Relaxed structures from a DFT study of Mn on Ga's site at the Ga core of the 90° Shockley partial in GaAs (F-43m)

They can include metastable forms and reference structures, such as a clean host or a free molecule. Learned potentials proposed many of the starting structures, and made any amorphous part.

The defect in the dipole's cell (As288Ga287Mn, charge -2, net moment 4 μB), relaxed in r2SCAN:
576
Lattice="19.6274 -19.6999 0.0151 21.968 19.6999 -0.0305 0 0 16.0337" pbc="T T T"
As 15.679 -13.534 0.008
As 22.623 -13.537 0.007
Ga 18.001 -12.711 0.01
As 17.97 -10.252 0.009
As 10.98 -10.249 0.02
As 24.878 -10.228 0.002
Ga 20.289 -9.434 0.008
As 20.324 -6.978 0.011
As 27.203 -6.982 0.003
Ga 22.638 -6.151 0.008
Ga 29.506 -6.187 0.018
Ga 8.583 -6.067 0.021
Ga 15.703 -6.139 0.003
As 15.834 -3.686 0
As 22.756 -3.695 0.011
As 29.553 -3.737 0.01
As 8.49 -3.627 0.027
Ga 3.807 -2.867 0.013
Ga 18.186 -2.878 0.005
Ga 25.069 -2.859 0.002
As 18.522 -0.431 0.006
Ga 1.111 0.414 0.018
Ga 7.887 0.45 0.046
Ga 20.839 0.415 -0.007
As 28.152 2.842 -0.008
As 35.442 2.826 -0.004
As 21.136 2.865 0.002
Ga 16.628 3.735 0.001
Ga 23.469 3.701 0.002
Ga 37.752 3.71 -0.017
As 30.596 6.092 0.022
As 16.706 6.174 0.005
As 23.579 6.157 0.001
Ga 18.999 6.983 -0.001
Ga 25.908 6.976 0.005
Ga 32.93 6.96 -0.006
As 12.132 9.413 -0.015
As 19.021 9.431 0
As 25.943 9.435 -0.001
Ga 14.429 10.204 0.022
Ga 21.318 10.261 -0.007
Ga 28.269 10.264 0.008
As 21.279 12.716 -0.014
As 28.246 12.722 -0.006
Ga 16.687 13.463 -0.015
Ga 23.582 13.543 -0.015
As 23.469 15.998 -0.026
Ga 18.851 16.797 -0.024
As 3.447 -0.413 0.073
Ga 30.56 3.595 0.069
As 14.405 12.642 0.058
Ga 31.861 -3.011 0.185
Ga 13.859 0.584 0.26
As 32.404 -0.621 0.657
Ga 11.591 0.585 1.257
As 34.7 -0.612 1.723
As 12.307 -3.602 1.884
As 28.739 -0.458 1.947
As 10.962 2.923 1.892
Ga 8.703 7.016 1.945
As 16.982 -16.818 2.006
Ga 19.286 -15.986 2.012
As 19.171 -13.534 2.011
As 26.041 -13.493 1.992
Ga 14.468 -12.746 2.013
Ga 21.477 -12.713 2.01
As 14.466 -10.266 2.009
As 21.441 -10.259 2.009
As 28.306 -10.253 1.99
Ga 30.616 -9.504 2.001
Ga 9.819 -9.369 2.026
Ga 16.8 -9.435 2.016
Ga 23.742 -9.427 2.009
As 30.606 -7.078 2.006
As 16.842 -6.969 2.023
As 23.771 -6.976 2.009
As 9.841 -6.88 2.009
Ga 19.176 -6.155 2.018
Ga 26.076 -6.164 2.004
Ga 12.211 -6.049 1.973
As 5.005 -3.667 2.035
As 19.304 -3.696 2.025
As 26.166 -3.711 2.003
Ga 35.101 -3.027 1.991
Ga 21.635 -2.861 2.014
Ga 28.47 -2.916 2.011
Ga 7.329 -2.801 2.04
Ga 14.693 -2.847 2.014
As 21.922 -0.41 2.016
Ga 17.477 0.396 2.035
Ga 24.259 0.43 1.979
Ga 39.289 0.43 1.97
As 4.233 2.872 1.998
As 17.709 2.856 2.006
As 24.622 2.875 2.005
Ga 34.145 3.572 1.998
Ga 20.011 3.689 2.009
Ga 26.998 3.679 2.008
Ga 6.482 3.769 1.964
Ga 13.204 3.806 1.965
As 20.124 6.147 2.005
As 27.082 6.147 2.009
As 34.096 6.074 1.99
As 13.267 6.229 1.999
Ga 29.435 6.945 2.033
Ga 15.57 6.975 2.008
Ga 22.432 6.983 2.005
As 15.58 9.412 2.02
As 22.47 9.441 2.001
As 29.466 9.434 2.01
Ga 17.869 10.235 2.005
Ga 24.784 10.272 2.001
As 17.833 12.682 2
As 24.759 12.732 1.994
Ga 20.117 13.519 1.992
Ga 27.079 13.574 1.997
As 20.007 15.973 1.978
Ga 22.285 16.814 1.978
As 21.968 19.272 1.984
Ga 32.89 -6.299 2.103
As 15.193 -0.421 2.058
Ga 4.651 0.421 2.064
As 31.697 2.764 2.12
As 32.852 -3.869 2.209
As 7.024 -0.336 2.188
Ga 31.001 0.386 2.395
As 11.743 -0.369 3.611
Ga 35.7 0.411 3.849
Ga 11.235 -2.775 3.905
As 38.084 -0.431 3.903
Ga 27.642 0.399 3.925
Ga 9.856 3.8 3.917
As 9.842 6.234 3.941
As 20.438 -16.825 4.016
Ga 22.73 -15.995 4.019
As 15.676 -13.546 4.012
As 22.618 -13.544 4.014
Ga 17.999 -12.72 4.013
Ga 24.908 -12.714 4.011
As 10.981 -10.259 4.023
As 17.974 -10.262 4.014
As 24.865 -10.269 4.011
Ga 27.161 -9.473 4
Ga 13.311 -9.401 4.015
Ga 20.292 -9.441 4.013
As 20.332 -6.984 4.015
As 27.159 -7.04 4.008
As 13.339 -6.924 4.002
Ga 29.469 -6.328 4.01
Ga 22.644 -6.15 4.012
Ga 15.689 -6.118 4.033
Ga 8.683 -5.989 4.018
As 29.456 -3.915 3.999
As 36.236 -3.768 4.013
As 22.764 -3.696 4.012
As 8.707 -3.485 4.016
Ga 3.776 -2.88 4.022
Ga 18.173 -2.858 4.037
Ga 25.077 -2.87 4.006
As 3.443 -0.423 4.017
As 25.335 -0.417 3.994
Ga 1.131 0.42 3.995
Ga 14.036 0.385 4.039
Ga 20.837 0.419 4.049
As 28.141 2.829 4.032
As 14.278 2.862 3.956
As 21.145 2.87 4.014
As 35.413 2.855 3.983
As 7.57 3 3.985
Ga 16.573 3.672 4.003
Ga 23.478 3.706 4.008
Ga 37.751 3.697 3.971
As 16.679 6.128 4.01
As 23.592 6.168 4.008
Ga 32.936 6.948 4.003
Ga 12.135 7.012 4
Ga 18.977 6.954 4.007
Ga 25.923 6.995 4.008
As 12.128 9.441 4.008
As 19.01 9.407 4.005
As 25.969 9.464 4.003
Ga 14.438 10.189 4.031
Ga 21.307 10.246 4.005
Ga 28.303 10.308 4.005
As 21.272 12.702 3.997
As 28.311 12.791 3.995
Ga 16.687 13.481 4.009
Ga 23.573 13.53 3.995
As 23.449 15.984 3.989
Ga 18.851 16.816 3.971
As 15.809 -3.655 4.054
As 18.498 -0.411 4.089
Ga 30.564 3.607 4.119
As 30.593 6.096 4.065
As 14.423 12.618 4.064
Ga 31.669 -3.044 4.215
Ga 8.061 0.604 4.274
As 31.149 -0.639 4.724
Ga 10.303 0.587 5.313
As 28.867 -0.614 5.782
As 34.794 -0.478 5.897
Ga 39.251 0.416 5.922
As 10.933 2.916 5.9
As 16.958 -16.828 6.01
Ga 19.27 -15.999 6.017
As 19.162 -13.544 6.02
As 26.042 -13.502 6.025
Ga 14.51 -12.71 6.02
Ga 21.47 -12.723 6.02
As 21.435 -10.267 6.019
As 28.308 -10.257 6.004
As 14.492 -10.246 6.013
Ga 30.61 -9.482 6.029
Ga 9.821 -9.385 6.028
Ga 16.822 -9.429 6.02
Ga 23.735 -9.436 6.013
As 30.603 -7.053 6.038
As 16.866 -6.972 6.019
As 23.761 -6.988 6.018
As 9.83 -6.896 6.027
Ga 19.197 -6.155 6.021
Ga 26.066 -6.193 6.015
Ga 12.183 -6.055 6.012
As 5.004 -3.697 6.013
As 19.336 -3.7 6.023
As 26.136 -3.748 6.018
As 12.233 -3.569 6.02
Ga 28.437 -3.018 5.99
Ga 21.666 -2.863 6.024
Ga 35.079 -2.943 5.998
Ga 7.32 -2.816 6.002
As 21.983 -0.415 6.032
Ga 24.304 0.437 6.021
As 4.233 2.876 6.011
As 17.688 2.858 6.017
As 24.618 2.885 6.019
Ga 13.223 3.705 5.969
Ga 20.005 3.683 6.014
Ga 26.977 3.699 6.012
Ga 34.23 3.687 6.027
Ga 6.498 3.755 6.016
As 20.119 6.144 6.014
As 13.252 6.157 5.991
As 27.076 6.162 6.018
As 34.153 6.151 6.006
Ga 15.551 6.947 6.014
Ga 8.707 7.004 5.963
Ga 22.431 6.976 6.011
Ga 29.421 6.979 6.042
As 15.575 9.388 6.029
As 22.468 9.434 6.008
As 29.458 9.455 6.018
Ga 17.866 10.215 6.008
Ga 24.784 10.26 6.007
As 17.839 12.662 6
As 24.753 12.718 5.999
Ga 20.116 13.526 5.997
Ga 27.072 13.549 5.994
As 20.005 15.984 5.981
Ga 22.285 16.824 5.988
As 21.975 19.284 5.962
Ga 32.901 -6.295 6.076
As 32.869 -3.863 6.14
Ga 14.645 -2.79 6.064
As 6.751 -0.404 6.089
Ga 4.473 0.411 6.052
Ga 17.304 0.412 6.083
As 31.905 2.819 6.131
As 14.913 -0.335 6.199
Ga 32.557 0.43 6.399
As 10.199 -0.388 7.633
Ga 10.821 -2.777 7.919
Ga 27.91 0.413 7.946
Ga 35.926 0.384 7.872
Ga 9.87 3.766 7.922
As 20.43 -16.827 8.024
Ga 22.722 -15.997 8.025
As 15.683 -13.54 8.026
As 22.623 -13.539 8.023
Ga 18.003 -12.715 8.028
Ga 24.905 -12.674 8.015
As 17.977 -10.256 8.027
As 10.983 -10.247 8.037
As 24.88 -10.23 8.018
Ga 13.319 -9.416 8.016
Ga 20.295 -9.435 8.025
Ga 27.183 -9.427 8.006
As 20.337 -6.977 8.028
As 27.205 -6.981 8.021
As 13.361 -6.945 7.996
Ga 29.511 -6.194 8.038
Ga 8.604 -6.111 8.036
Ga 15.71 -6.142 8.021
Ga 22.652 -6.147 8.026
As 36.232 -3.798 7.983
As 8.505 -3.655 8.037
As 15.842 -3.686 8.018
As 22.785 -3.688 8.028
As 29.564 -3.739 8.035
Ga 3.817 -2.867 8.031
Ga 18.2 -2.871 8.025
Ga 25.104 -2.859 8.027
As 18.531 -0.425 8.025
As 25.513 -0.416 7.959
As 38.225 -0.438 7.957
Ga 1.108 0.413 8.034
Ga 20.854 0.418 8.018
As 35.441 2.823 8.01
As 7.625 2.877 7.998
As 21.14 2.869 8.021
As 28.187 2.858 7.992
As 14.35 2.994 8.009
Ga 16.633 3.744 8.021
Ga 23.473 3.705 8.023
Ga 37.753 3.703 7.999
As 30.602 6.112 8.038
As 9.836 6.203 7.962
As 16.706 6.18 8.023
As 23.582 6.162 8.02
Ga 12.134 6.979 7.994
Ga 18.999 6.987 8.018
Ga 25.914 6.977 8.025
Ga 32.94 6.963 8.012
As 12.129 9.411 8.006
As 19.021 9.435 8.018
As 25.949 9.439 8.017
Ga 14.431 10.191 8.032
Ga 21.319 10.264 8.011
Ga 28.276 10.266 8.026
As 21.281 12.719 8.004
As 28.251 12.73 8.011
Ga 16.687 13.46 7.997
Ga 23.585 13.545 8.003
As 23.476 16 7.992
Ga 18.849 16.797 7.985
As 3.448 -0.415 8.091
Ga 7.907 0.392 8.071
Ga 30.589 3.626 8.086
As 14.41 12.624 8.062
Ga 31.879 -3.023 8.198
Ga 13.874 0.61 8.292
As 32.443 -0.632 8.656
Ga 11.633 0.6 9.336
As 34.718 -0.623 9.742
As 12.246 -3.565 9.868
As 10.962 2.93 9.912
As 16.979 -16.82 10.024
Ga 19.284 -15.987 10.029
As 19.172 -13.535 10.029
As 26.042 -13.5 10.003
Ga 14.474 -12.747 10.029
Ga 21.478 -12.713 10.026
As 14.474 -10.269 10.024
As 21.446 -10.258 10.027
As 28.303 -10.249 10.006
Ga 30.612 -9.497 10.022
Ga 9.821 -9.38 10.048
Ga 16.807 -9.436 10.031
Ga 23.746 -9.423 10.026
As 30.602 -7.07 10.034
As 16.853 -6.97 10.036
As 23.781 -6.971 10.028
As 9.833 -6.89 10.04
Ga 19.188 -6.153 10.032
Ga 26.086 -6.156 10.026
Ga 12.187 -6.048 9.966
As 5.029 -3.666 10.046
As 19.328 -3.694 10.034
As 26.192 -3.701 10.032
Ga 35.115 -3.039 10.002
Ga 21.661 -2.856 10.027
Ga 14.691 -2.816 10.001
As 28.822 -0.452 10.014
As 21.984 -0.408 10.016
Ga 24.348 0.423 9.983
Ga 39.274 0.427 9.98
As 4.236 2.872 10.014
As 17.712 2.863 10.024
As 24.641 2.873 10.016
Ga 34.149 3.579 10.015
Ga 20.015 3.694 10.027
Ga 27.018 3.665 10.033
Ga 6.489 3.758 9.975
Ga 13.206 3.813 9.989
As 27.091 6.138 10.022
As 34.103 6.079 10.008
As 13.265 6.234 10.019
As 20.126 6.151 10.022
Ga 8.7 7.02 9.959
Ga 15.57 6.979 10.028
Ga 22.434 6.985 10.024
As 15.579 9.414 10.039
As 22.472 9.445 10.018
As 29.466 9.436 10.031
Ga 17.867 10.237 10.022
Ga 24.788 10.274 10.019
As 17.83 12.685 10.016
As 24.763 12.735 10.011
Ga 20.114 13.522 10.008
Ga 27.085 13.573 10.021
As 20.002 15.975 9.991
Ga 22.281 16.814 9.991
As 21.957 19.271 9.996
Ga 32.899 -6.325 10.105
Ga 28.503 -2.906 10.052
Ga 7.359 -2.793 10.098
As 15.202 -0.402 10.081
Ga 4.65 0.421 10.08
Ga 17.491 0.404 10.054
As 31.713 2.787 10.128
Ga 29.439 6.947 10.055
As 32.881 -3.909 10.199
As 7.031 -0.337 10.218
Ga 31.116 0.395 10.407
As 11.736 -0.359 11.669
As 38.082 -0.431 11.923
Ga 35.695 0.408 11.88
Ga 9.849 3.814 11.935
As 20.437 -16.824 12.031
Ga 22.729 -15.993 12.035
As 15.676 -13.548 12.03
As 22.62 -13.541 12.03
Ga 17.999 -12.72 12.031
Ga 24.909 -12.708 12.021
As 10.983 -10.256 12.046
As 17.975 -10.262 12.031
As 24.87 -10.262 12.026
Ga 27.165 -9.459 12.018
Ga 13.311 -9.392 12.017
Ga 20.294 -9.439 12.03
As 20.336 -6.982 12.032
As 27.169 -7.025 12.031
As 13.336 -6.912 11.996
Ga 29.471 -6.279 12.036
Ga 15.689 -6.114 12.035
Ga 22.649 -6.146 12.03
As 29.494 -3.864 12.049
As 36.236 -3.77 12.036
As 15.812 -3.651 12.035
As 22.776 -3.693 12.03
Ga 3.777 -2.879 12.033
Ga 18.178 -2.856 12.03
Ga 25.092 -2.863 12.036
Ga 11.236 -2.767 11.955
As 3.437 -0.422 12.029
As 25.385 -0.416 12.019
Ga 1.124 0.42 12.006
Ga 20.864 0.417 12.045
Ga 27.719 0.371 12.043
As 14.28 2.863 11.976
As 21.153 2.869 12.026
As 35.408 2.853 12.003
As 7.566 3.008 12.004
Ga 16.574 3.675 12.022
Ga 23.488 3.699 12.024
Ga 37.746 3.694 11.99
As 16.678 6.132 12.029
As 9.84 6.245 11.955
As 23.596 6.163 12.021
Ga 12.133 7.018 12.021
Ga 18.977 6.956 12.025
Ga 25.928 6.99 12.023
Ga 32.938 6.95 12.023
As 12.127 9.446 12.026
As 19.009 9.41 12.021
As 25.971 9.46 12.019
Ga 21.306 10.248 12.021
Ga 28.304 10.308 12.028
As 21.27 12.704 12.013
As 28.312 12.791 12.019
Ga 16.685 13.481 12.027
Ga 23.571 13.532 12.012
As 23.448 15.986 11.997
Ga 18.849 16.816 11.988
Ga 8.683 -5.986 12.057
As 8.71 -3.483 12.069
As 18.52 -0.411 12.094
Ga 14.038 0.385 12.07
As 28.153 2.823 12.057
Ga 30.568 3.602 12.138
As 30.598 6.094 12.084
Ga 14.438 10.194 12.052
As 14.421 12.621 12.085
Ga 31.745 -3.029 12.186
Ga 8.07 0.615 12.305
As 31.336 -0.662 12.595
Ga 10.295 0.617 13.375
As 28.923 -0.527 13.95
Ga 39.25 0.416 13.942
As 10.934 2.945 13.911
As 16.956 -16.828 14.029
Ga 19.269 -15.998 14.034
As 19.162 -13.542 14.038
As 26.039 -13.488 14.039
Ga 14.505 -12.705 14.034
Ga 21.47 -12.72 14.037
As 21.435 -10.264 14.037
As 28.309 -10.251 14.021
As 14.485 -10.239 14.023
Ga 30.61 -9.471 14.046
Ga 9.821 -9.369 14.049
Ga 16.816 -9.425 14.032
Ga 23.736 -9.431 14.029
As 16.858 -6.968 14.03
As 23.765 -6.982 14.037
Ga 19.189 -6.153 14.033
Ga 26.069 -6.173 14.035
Ga 12.2 -6.028 14.012
As 4.986 -3.695 14.025
As 19.322 -3.699 14.03
As 26.157 -3.73 14.045
As 12.28 -3.569 14.021
Ga 21.654 -2.865 14.032
Ga 28.442 -2.905 14.02
Ga 35.084 -2.941 14.027
Ga 14.651 -2.814 14.049
As 34.832 -0.477 13.95
As 21.974 -0.418 14.04
Ga 24.293 0.43 14.027
As 4.228 2.88 14.027
As 17.69 2.855 14.031
As 24.621 2.879 14.035
Ga 13.227 3.713 13.989
Ga 20.007 3.679 14.026
Ga 26.983 3.699 14.034
Ga 34.217 3.68 14.047
Ga 6.487 3.774 14.028
As 20.12 6.141 14.028
As 34.151 6.147 14.024
As 13.256 6.163 14.008
As 27.076 6.163 14.035
Ga 8.708 7.01 13.981
Ga 15.553 6.955 14.035
Ga 22.432 6.972 14.025
As 22.467 9.431 14.022
As 29.461 9.454 14.039
Ga 17.867 10.219 14.026
Ga 24.782 10.257 14.022
As 17.837 12.665 14.02
As 24.75 12.716 14.014
Ga 20.114 13.528 14.014
Ga 27.067 13.552 14.017
As 20.003 15.986 13.999
Ga 22.285 16.825 14.002
As 21.976 19.285 13.979
As 30.604 -7.042 14.054
As 9.839 -6.88 14.058
Ga 32.901 -6.281 14.101
Ga 7.298 -2.816 14.063
As 6.74 -0.395 14.106
Ga 4.469 0.414 14.064
Ga 17.311 0.407 14.091
Ga 29.423 6.976 14.06
As 15.574 9.397 14.052
As 32.872 -3.853 14.163
As 14.929 -0.355 14.209
As 31.897 2.799 14.15
Ga 32.574 0.408 14.374
As 10.111 -0.381 15.636
Ga 27.764 0.396 15.92
Ga 35.949 0.393 15.91
Ga 9.868 3.772 15.94
As 20.429 -16.826 16.041
Ga 22.72 -15.995 16.042
Ga 24.903 -12.671 16.034
Ga 13.315 -9.409 16.031
Ga 27.183 -9.428 16.024
As 13.357 -6.943 16.01
As 36.232 -3.796 16.013
Mn 10.863 -2.759 15.971
As 25.398 -0.416 16.022
As 38.24 -0.438 15.988
As 7.609 2.917 16.013
As 14.349 2.976 16.023
As 9.838 6.209 15.979
Ga 12.136 6.981 16.009
